Relaxed structures: P21/c La2SiO5(10-1) on Pnnm RuSb2(010)

2 cells of La2SiO5(10-1) on 8 of RuSb2(010), with [1-11] along [201]; the film is strained by +4.5% and +0.5% in the plane and −1.7% along its normal. The learned potential PET-MAD placed the film on the substrate, for up to three pairs of terminations. DFT then relaxed up to 6 Å on each side of the interface, with the rest of the substrate held and the rest of the film rigid, and the same atoms of each slab alone.

The interface (48 La, 120 O, 56 Ru, 112 Sb and 24 Si atoms), relaxed in r2SCAN+rVV10:
360
Lattice="3.2012 11.9198 0 -12.8049 0 0 0 0 56" pbc="T T F"
Sb -11.205 4.1 7.146
Sb -8.004 4.1 7.146
Sb -4.803 4.1 7.146
Sb -1.602 4.1 7.146
Sb -8.004 10.06 7.146
Sb -4.803 10.06 7.146
Sb -1.602 10.06 7.146
Sb 1.599 10.06 7.146
Ru -9.602 5.875 8.284
Ru -6.401 5.875 8.284
Ru -3.2 5.875 8.284
Ru 0.001 5.875 8.284
Ru -9.603 11.835 8.284
Ru -6.401 11.835 8.284
Ru -3.2 11.835 8.284
Ru 0.001 11.835 8.284
Sb -11.202 1.877 9.06
Sb -8 1.877 9.06
Sb -4.799 1.877 9.06
Sb -1.598 1.877 9.06
Sb -8 7.837 9.06
Sb -4.799 7.837 9.06
Sb -1.598 7.837 9.06
Sb 1.603 7.837 9.06
Sb -9.605 4.862 10.588
Sb -6.404 4.862 10.588
Sb -3.203 4.862 10.588
Sb -0.002 4.862 10.588
Sb -9.605 10.822 10.588
Sb -6.404 10.822 10.588
Sb -3.203 10.822 10.588
Sb -0.002 10.822 10.588
Ru -11.207 2.97 11.502
Ru -8.006 2.97 11.502
Ru -4.805 2.97 11.502
Ru -1.604 2.97 11.502
Ru -8.006 8.929 11.502
Ru -4.805 8.929 11.502
Ru -1.604 8.929 11.502
Ru 1.597 8.929 11.502
Sb -9.604 1.085 12.454
Sb -6.403 1.085 12.454
Sb -3.201 1.085 12.454
Sb 0 1.085 12.454
Sb -9.604 7.045 12.454
Sb -6.403 7.045 12.454
Sb -3.201 7.045 12.454
Sb 0 7.045 12.454
Sb -11.204 4.065 13.907
Sb -8.003 4.065 13.907
Sb -4.802 4.065 13.907
Sb -1.601 4.065 13.907
Sb -8.003 10.025 13.907
Sb -4.802 10.025 13.907
Sb -1.601 10.025 13.907
Sb 1.601 10.025 13.907
Ru -9.604 0 14.855
Ru -6.403 0 14.855
Ru -3.201 0 14.855
Ru 0 0 14.855
Ru -9.604 5.96 14.855
Ru -6.403 5.96 14.855
Ru -3.201 5.96 14.855
Ru 0 5.96 14.855
Sb -11.204 1.895 15.803
Sb -8.003 1.895 15.803
Sb -4.802 1.895 15.803
Sb -1.601 1.895 15.803
Sb -8.003 7.855 15.803
Sb -4.802 7.855 15.803
Sb -1.601 7.855 15.803
Sb 1.601 7.855 15.803
Sb -9.604 4.875 17.255
Sb -6.403 4.875 17.255
Sb -3.201 4.875 17.255
Sb 0 4.875 17.255
Sb -9.604 10.835 17.255
Sb -6.403 10.835 17.255
Sb -3.201 10.835 17.255
Sb 0 10.835 17.255
Ru -11.204 2.98 18.203
Ru -8.003 2.98 18.203
Ru -4.802 2.98 18.203
Ru -1.601 2.98 18.203
Ru -8.003 8.94 18.203
Ru -4.802 8.94 18.203
Ru -1.601 8.94 18.203
Ru 1.601 8.94 18.203
Sb -9.604 1.085 19.151
Sb -6.403 1.085 19.151
Sb -3.201 1.085 19.151
Sb 0 1.085 19.151
Sb -9.604 7.045 19.151
Sb -6.403 7.045 19.151
Sb -3.201 7.045 19.151
Sb 0 7.045 19.151
Sb -11.204 4.065 20.603
Sb -8.003 4.065 20.603
Sb -4.802 4.065 20.603
Sb -1.601 4.065 20.603
Sb -8.003 10.025 20.603
Sb -4.802 10.025 20.603
Sb -1.601 10.025 20.603
Sb 1.601 10.025 20.603
Ru -9.604 0 21.551
Ru -6.403 0 21.551
Ru -3.201 0 21.551
Ru 0 0 21.551
Ru -9.604 5.96 21.551
Ru -6.403 5.96 21.551
Ru -3.201 5.96 21.551
Ru 0 5.96 21.551
Sb -11.204 1.895 22.499
Sb -8.003 1.895 22.499
Sb -4.802 1.895 22.499
Sb -1.601 1.895 22.499
Sb -8.003 7.855 22.499
Sb -4.802 7.855 22.499
Sb -1.601 7.855 22.499
Sb 1.601 7.855 22.499
Sb -9.604 4.875 23.951
Sb -6.403 4.875 23.951
Sb -3.201 4.875 23.951
Sb 0 4.875 23.951
Sb -9.604 10.835 23.951
Sb -6.403 10.835 23.951
Sb -3.201 10.835 23.951
Sb 0 10.835 23.951
Ru -8.015 2.991 24.918
Ru -4.8 2.996 24.883
Ru -1.597 2.984 24.92
Ru -7.999 8.963 24.906
Ru -4.805 8.96 24.907
Ru -1.607 8.96 24.904
Ru 1.607 8.954 24.891
Ru -11.207 2.972 24.967
Sb -6.406 1.106 25.827
Sb -3.203 1.093 25.807
Sb -9.597 7.08 25.824
Sb -6.408 7.069 25.814
Sb -3.198 7.083 25.817
Sb -0.008 7.075 25.803
Sb -9.592 1.09 25.858
Sb -0.011 1.084 25.871
Sb -4.786 4.15 27.221
Sb -8.021 4.084 27.331
Sb -1.617 4.074 27.329
Sb -11.213 4.189 27.3
Sb 1.599 10.04 27.267
Sb -7.988 10.06 27.317
Sb -4.788 10.062 27.308
Sb -1.615 10.051 27.319
Ru -3.18 0.05 28.113
Ru -6.403 6.013 28.103
Ru -0.052 6.045 28.104
Ru -9.612 6.084 28.142
Ru -3.189 6.068 28.123
Ru -0.026 0.024 28.218
Ru -9.556 0.073 28.209
Ru -6.417 0.112 28.16
Sb -4.736 1.949 28.965
Sb -11.219 1.88 29.123
Sb 1.51 7.896 29.109
Sb -1.634 1.863 29.23
Sb -4.828 7.834 29.185
Sb -7.952 7.88 29.164
Sb -7.999 1.948 29.281
Sb -1.599 7.875 29.252
O -9.967 10.482 30.992
O -11.283 2.081 31.127
O -5.478 4.626 31.111
O -10.853 5.598 31.319
O -2.929 11.722 31.3
O 0.139 11.243 31.36
O -0.866 5.174 31.579
O -5.7 11.207 31.575
O -8.051 5.747 31.729
La -5.325 2.279 32.024
La -3.271 5.75 31.979
La -9.781 7.927 31.985
Si 1.592 10.945 31.991
La -8.067 11.523 31.997
O -3.287 8.025 32.062
Si -6.583 5.217 32.171
Si 0.574 5.628 32.218
Si -4.284 11.729 32.226
La -1.651 9.813 32.333
La -0.856 2.783 32.404
La -9.563 3.848 32.369
La -5.479 8.78 32.444
O -3.149 3.357 32.694
O -7.886 9.299 32.749
O -0.895 0.309 32.81
O -7.567 1.29 32.879
O 0.562 7.067 32.936
O -5.712 6.351 32.988
O 1.423 9.676 33.03
O -6.913 3.881 33.099
O 0.898 4.331 33.229
O -3.937 10.528 33.317
O -4.913 1.648 34.243
O -10.094 2.226 34.307
O -9.62 7.521 34.266
O -3.03 5.74 34.461
O -1.853 8.272 34.549
O -1.266 10.864 34.507
O -7.898 11.642 34.48
O -9.332 4.795 34.609
O -0.933 2.635 34.732
O -5.675 8.654 34.8
La 0.739 8.353 34.948
La -7.325 2.42 35.015
La -3.244 3.306 35.139
Si -4.643 0.364 35.243
La -8.02 9.224 35.152
Si -10.298 0.926 35.289
Si -9.427 6.254 35.297
Si -2.223 6.887 35.347
La -0.779 0.324 35.447
La -5.534 6.338 35.484
La -11.651 3.856 35.575
La -3.576 9.811 35.585
O -8.868 0.527 35.923
O -5.438 3.982 35.88
O 2.58 9.934 35.887
O -0.844 6.346 35.988
O -6.032 0.334 36.13
O -3.282 0.812 36.054
O -10.834 6.284 36.145
O -8.061 6.683 36.102
O -11.432 1.398 36.398
O -3.429 7.358 36.398
O -7.706 2.86 37.327
O 0.297 8.82 37.327
O -0.352 3.939 37.603
O -5.154 9.899 37.603
O -3.084 3.392 37.657
O -10.332 3.739 37.73
O -7.886 9.352 37.657
O -2.329 9.698 37.73
O -0.892 0.297 37.856
O -5.694 6.257 37.856
La -7.53 0.391 38.132
La 0.473 6.351 38.132
La -5.594 3.891 38.251
La 2.409 9.851 38.251
Si -8.905 3.331 38.369
Si -0.902 9.291 38.369
Si -1.754 3.916 38.479
Si -6.555 9.876 38.479
La -3.142 0.978 38.612
La -7.944 6.938 38.612
La -11.946 1.859 38.73
La -3.943 7.819 38.73
O -5.486 1.593 38.969
O -10.288 7.553 38.969
O -1.984 5.375 39.122
O -6.786 11.335 39.122
O -8.157 4.535 39.206
O -0.154 10.495 39.206
O -9.147 1.993 39.288
O -1.144 7.953 39.288
O -1.47 2.676 39.539
O -6.272 8.636 39.539
O 0.71 5.737 40.451
O -4.092 11.697 40.451
O -12.412 0.466 40.702
O -4.409 6.426 40.702
O -5.401 3.881 40.778
O 2.602 9.841 40.778
O -11.569 3.042 40.866
O -3.565 9.002 40.866
O -3.277 0.86 41.019
O -8.079 6.82 41.019
La -9.618 0.596 41.258
La -1.615 6.556 41.258
La -5.619 1.475 41.373
La -10.421 7.435 41.373
Si 0.998 4.498 41.51
Si -3.804 10.458 41.51
Si -4.654 5.085 41.617
Si -9.456 11.044 41.617
La -7.966 4.525 41.735
La 0.037 10.485 41.735
La -1.232 2.066 41.856
La -6.034 8.026 41.856
O -7.866 2.16 42.134
O 0.137 8.12 42.134
O -3.228 4.672 42.255
O -10.478 5.026 42.333
O -8.03 10.632 42.255
O -2.475 10.986 42.333
O -0.404 4.471 42.387
O -5.206 10.431 42.387
O -5.854 5.552 42.661
O 2.15 11.512 42.661
O -10.131 1.054 43.59
O -2.128 7.014 43.59
O -5.508 1.587 43.919
O -2.776 2.133 43.866
O -10.31 7.547 43.919
O -7.578 8.093 43.866
O 0.089 2.001 43.992
O -4.713 7.961 43.992
O -8.167 4.443 44.089
O -0.164 10.403 44.089
La -1.961 4.539 44.375
La -6.763 10.499 44.375
La -8.013 2.102 44.522
La -0.01 8.062 44.522
Si -11.324 1.512 44.643
Si -3.321 7.472 44.643
Si -4.171 2.099 44.737
Si -8.972 8.059 44.737
La -10.355 5.115 44.872
La -2.352 11.075 44.872
La -1.485 0.023 45.018
La -6.286 5.983 45.018
O 0.09 5.738 45.231
O -4.712 11.698 45.231
O -4.377 3.551 45.401
O -9.178 9.511 45.401
O -11.63 0.151 45.496
O -10.542 2.681 45.519
O -3.627 6.111 45.496
O -2.539 8.641 45.519
O -3.909 0.861 45.797
O -8.711 6.821 45.797
O -1.675 3.861 46.639
O -6.476 9.821 46.639
O -7 4.646 46.846
O 1.003 10.606 46.846
O -1.198 1.154 47.126
O -7.942 2.098 47.068
O -6 7.114 47.126
O 0.061 8.057 47.068
O -10.479 5.136 47.312
O -2.476 11.096 47.312
La -0.106 5.599 47.546
La -4.908 11.559 47.546
La -3.917 4.53 47.586
La -8.719 10.49 47.586
Si -1.322 2.642 47.732
Si -6.124 8.602 47.732
Si -7.161 3.342 47.844
Si 0.842 9.302 47.844
La -3.717 0.29 48.035
La -10.363 2.646 47.967
La -8.519 6.249 48.035
La -2.36 8.606 47.967
O -10.267 0.364 48.203
O -2.263 6.324 48.203
O -5.68 2.941 48.337
O 2.323 8.9 48.337
O 0.078 3.2 48.372
O -4.724 9.16 48.372
O -2.717 2.641 48.59
O -7.519 8.601 48.59
O -8.329 3.893 48.873
O -0.326 9.852 48.873

The strained slab of P21/c La2SiO5(10-1) alone (48 La, 120 O and 24 Si atoms), relaxed in r2SCAN+rVV10:
192
Lattice="3.2012 11.9198 0 -12.8049 0 0 0 0 32" pbc="T T F"
O -5.292 4.46 7.111
O 2.7 10.428 7.111
O -10.889 5.753 7.379
O -2.888 11.709 7.379
O -0.883 5.199 7.593
O -7.938 5.391 7.62
O -5.687 11.158 7.594
O 0.058 11.379 7.627
O -11.345 2.045 7.784
O -3.341 8.007 7.785
La -5.125 2.111 7.959
La -3.258 5.71 8.021
La -9.94 8.08 7.959
La -8.062 11.67 8.021
Si -6.457 5.027 8.138
Si 1.537 10.998 8.139
Si 0.52 5.751 8.239
Si -4.284 11.711 8.239
La -0.691 2.792 8.44
La -9.693 3.827 8.399
La -5.495 8.751 8.438
La -1.691 9.789 8.401
O -3.11 3.249 8.671
O -7.918 9.211 8.668
O -7.595 1.295 8.825
O 0.408 7.254 8.826
O -0.878 0.33 8.903
O -5.681 6.289 8.896
O -6.607 3.753 9.172
O 1.375 9.717 9.165
O 0.862 4.535 9.338
O -3.94 10.495 9.339
O -4.891 1.551 10.199
O -9.697 7.515 10.197
O -9.97 2.262 10.48
O -3.056 5.686 10.474
O -1.968 8.221 10.479
O -7.857 11.647 10.474
O -9.29 4.811 10.587
O -1.288 10.767 10.592
O -0.887 2.645 10.756
O -5.69 8.602 10.754
La -7.306 2.381 10.985
La 0.692 8.343 10.986
La -3.242 3.244 11.115
La -8.045 9.204 11.114
Si -4.642 0.307 11.256
Si -10.266 0.901 11.342
Si -9.445 6.27 11.253
Si -2.264 6.86 11.342
La -0.762 0.316 11.467
La -5.565 6.274 11.465
La -11.625 3.836 11.612
La -3.624 9.795 11.612
O -5.414 3.947 11.905
O 2.587 9.907 11.903
O -8.864 0.417 11.977
O -0.861 6.378 11.977
O -6.032 0.321 12.136
O -3.281 0.776 12.053
O -10.835 6.281 12.135
O -8.084 6.738 12.05
O -11.449 1.367 12.405
O -3.446 7.327 12.405
O -7.723 2.829 13.334
O 0.28 8.789 13.334
O -0.369 3.908 13.61
O -5.171 9.868 13.61
O -3.101 3.361 13.663
O -10.349 3.708 13.737
O -7.903 9.321 13.663
O -2.346 9.668 13.737
O -0.909 0.266 13.863
O -5.711 6.226 13.863
La -7.547 0.36 14.139
La 0.456 6.32 14.139
La -5.611 3.86 14.258
La 2.392 9.82 14.258
Si -8.922 3.3 14.376
Si -0.919 9.26 14.376
Si -1.771 3.886 14.486
Si -6.572 9.845 14.486
La -3.159 0.947 14.618
La -7.961 6.907 14.618
La -11.963 1.829 14.736
La -3.959 7.788 14.736
O -5.503 1.562 14.976
O -10.305 7.522 14.976
O -2.001 5.344 15.129
O -6.803 11.304 15.129
O -8.174 4.505 15.213
O -0.171 10.465 15.213
O -9.164 1.962 15.295
O -1.161 7.922 15.295
O -1.487 2.646 15.546
O -6.289 8.606 15.546
O 0.693 5.707 16.458
O -4.109 11.666 16.458
O -12.429 0.436 16.709
O -4.426 6.395 16.709
O -5.418 3.85 16.784
O 2.585 9.81 16.784
O -11.585 3.011 16.872
O -3.582 8.971 16.872
O -3.294 0.829 17.026
O -8.095 6.789 17.026
La -9.635 0.565 17.265
La -1.632 6.525 17.265
La -5.636 1.445 17.379
La -10.437 7.405 17.379
Si 0.981 4.467 17.517
Si -3.821 10.427 17.517
Si -4.671 5.054 17.624
Si -9.473 11.014 17.624
La -7.983 4.495 17.742
La 0.02 10.454 17.742
La -1.249 2.035 17.863
La -6.051 7.995 17.863
O -7.883 2.13 18.14
O 0.12 8.09 18.14
O -3.245 4.641 18.261
O -10.495 4.995 18.34
O -8.047 10.601 18.261
O -2.492 10.955 18.34
O -0.421 4.44 18.394
O -5.223 10.4 18.394
O -5.87 5.521 18.667
O 2.133 11.481 18.667
O -10.148 1.023 19.596
O -2.144 6.983 19.596
O -5.525 1.556 19.926
O -2.793 2.103 19.873
O -10.327 7.516 19.926
O -7.595 8.062 19.873
O 0.072 1.97 19.998
O -4.729 7.93 19.998
O -8.184 4.412 20.096
O -0.181 10.372 20.096
La -1.978 4.508 20.382
La -6.78 10.468 20.382
La -8.03 2.072 20.528
La -0.027 8.031 20.528
Si -11.341 1.481 20.65
Si -3.338 7.441 20.65
Si -4.188 2.068 20.744
Si -8.989 8.028 20.744
La -10.372 5.085 20.879
La -2.369 11.044 20.879
La -6.303 5.952 21.024
La 1.7 11.912 21.024
O 0.073 5.708 21.238
O -4.729 11.668 21.238
O -4.394 3.52 21.408
O -9.195 9.48 21.408
O -11.647 0.12 21.503
O -10.559 2.65 21.526
O -3.644 6.08 21.503
O -2.556 8.61 21.526
O -3.926 0.83 21.804
O -8.728 6.79 21.804
O -1.692 3.83 22.645
O -6.493 9.79 22.645
O -7.017 4.615 22.852
O 0.986 10.575 22.852
O -1.215 1.123 23.133
O -7.959 2.067 23.074
O -6.016 7.083 23.133
O 0.045 8.027 23.074
O -10.495 5.105 23.319
O -2.492 11.065 23.319
La -3.934 4.499 23.593
La -0.123 5.568 23.552
La -8.736 10.459 23.593
La -4.925 11.528 23.552
Si -1.339 2.611 23.738
Si -6.141 8.571 23.738
Si -7.178 3.311 23.851
Si 0.825 9.271 23.851
La -3.734 0.259 24.042
La -10.38 2.615 23.974
La -8.536 6.219 24.042
La -2.377 8.575 23.974
O -10.283 0.333 24.21
O -2.28 6.293 24.21
O -5.697 2.91 24.343
O 2.307 8.87 24.343
O 0.061 3.169 24.379
O -4.741 9.129 24.379
O -2.734 2.61 24.597
O -7.536 8.57 24.597
O -8.346 3.862 24.88
O -0.343 9.822 24.88
